Relaxed crystal structures

Li2AgF3 (P-3m1), relaxed in r2SCAN:
{"group": "P-3m1", "cell": {"a": 2.914, "c": 8.087}, "sites": [["Li", "2d", "1/3", "2/3", 0.3588], ["Ag", "1a", 0, 0, 0], ["F", "1b", 0, 0, 0.5], ["F", "2d", "1/3", "2/3", 0.7769]]}

Li2Zr(CN2)3 (R-3c), relaxed in r2SCAN:
{"group": "R-3c", "cell": {"a": 5.758, "c": 28.985}, "sites": [["Li", "12c", 0, 0, 0.3308], ["Zr", "6b", 0, 0, 0], ["C", "18e", 0.3343, 0, 0.25], ["N", "36f", 0.3456, 0.0226, 0.292]]}

Li2Hf(CN2)3 (R-3c), relaxed in r2SCAN:
{"group": "R-3c", "cell": {"a": 5.746, "c": 28.842}, "sites": [["Li", "12c", 0, 0, 0.3306], ["Hf", "6b", 0, 0, 0], ["C", "18e", 0.3351, 0, 0.25], ["N", "36f", 0.3479, 0.026, 0.2921]]}

Li2Th(CN2)3 (R-3c), relaxed in r2SCAN:
{"group": "R-3c", "cell": {"a": 6.036, "c": 29.78}, "sites": [["Li", "12c", 0, 0, 0.3292], ["Th", "6b", 0, 0, 0], ["C", "18e", 0.3201, 0, 0.25], ["N", "36f", 0.3216, 0.0014, 0.2912]]}

Li3Th(CN2)3(N3) (R-3m), relaxed in r2SCAN:
{"group": "R-3m", "cell": {"a": 6.902, "c": 14.784}, "sites": [["Li", "9e", 0.5, 0, 0], ["Th", "3a", 0, 0, 0], ["C", "9d", 0.5, 0, 0.5], ["N", "18h", 0.8293, 0.1707, 0.0838], ["N", "3b", 0, 0, 0.5], ["N", "6c", 0, 0, 0.4205]]}

Li2Th(CN2)3 (P3112), relaxed in r2SCAN:
{"group": "P3_112", "cell": {"a": 6.003, "c": 14.855}, "sites": [["Th", "3a", 0.1101, 0.8899, "1/3"], ["Li", "3a", 0.4435, 0.5565, "1/3"], ["Li", "3a", 0.7744, 0.2256, "1/3"], ["C", "3b", 0.1195, 0.8805, "5/6"], ["C", "3b", 0.4446, 0.5554, "5/6"], ["C", "3b", 0.7703, 0.2297, "5/6"], ["N", "6c", 0.1165, 0.2363, 0.0841], ["N", "6c", 0.4384, 0.8892, 0.0842], ["N", "6c", 0.77, 0.5432, 0.0842]]}

Li2Th(CN2)3 (P63/mcm), relaxed in r2SCAN:
{"group": "P6_3/mcm", "cell": {"a": 5.984, "c": 9.895}, "sites": [["Th", "2b", 0, 0, 0], ["Li", "4d", "1/3", "2/3", 0], ["C", "6g", 0.3459, 0, 0.25], ["N", "12k", 0.3438, 0, 0.1261]]}

Li2Th(CN2)3 (R32), relaxed in PBEsol:
{"group": "R32", "cell": {"a": 5.967, "c": 29.679}, "sites": [["Th", "6c", 0, 0, 0.083], ["Li", "6c", 0, 0, 0.2528], ["Li", "6c", 0, 0, 0.4175], ["C", "9d", 0.3477, 0, 0], ["C", "9e", 0.6766, 0, 0.5], ["N", "18f", 0.3469, 0.0036, 0.0415], ["N", "18f", 0.6754, 1.0005, 0.4585]]}

Li2Si(CN2)3 (P63/mcm), relaxed in r2SCAN:
{"group": "P6_3/mcm", "cell": {"a": 5.448, "c": 9.057}, "sites": [["Si", "2b", 0, 0, 0], ["Li", "4d", "1/3", "2/3", 0], ["C", "6g", 0.291, 0, 0.25], ["N", "12k", 0.2902, 0, 0.1154]]}

Li2Th(CN2)3 (P6322), relaxed in PBEsol:
{"group": "P6_322", "cell": {"a": 5.972, "c": 9.9}, "sites": [["Th", "2c", "1/3", "2/3", 0.25], ["Li", "2b", 0, 0, 0.25], ["Li", "2d", "1/3", "2/3", 0.75], ["C", "6g", 0.3251, 0, 0], ["N", "12i", 0.3291, 0.0046, 0.1244]]}

LiBS2 (I-42d), relaxed in PBEsol:
{"group": "I-42d", "cell": {"a": 5.356, "c": 8.07}, "sites": [["Li", "4a", 0, 0, 0], ["B", "4b", 0, 0, 0.5], ["S", "8d", 0.3221, 0.25, 0.125]]}

NaLi2(N3)3 (R-3c), relaxed in r2SCAN:
{"group": "R-3c", "cell": {"a": 5.85, "c": 29.115}, "sites": [["Li", "12c", 0, 0, 0.3347], ["Na", "6b", 0, 0, 0], ["N", "18e", 0.321, 0, 0.25], ["N", "36f", 0.3076, 0.9736, 0.29]]}

Li2Th(CN2)3 (P6322), relaxed in r2SCAN:
{"group": "P6_322", "cell": {"a": 6.011, "c": 9.91}, "sites": [["Th", "2c", "1/3", "2/3", 0.25], ["Li", "2b", 0, 0, 0.25], ["Li", "2d", "1/3", "2/3", 0.75], ["C", "6g", 0.325, 0, 0], ["N", "12i", 0.329, 0.0051, 0.1237]]}
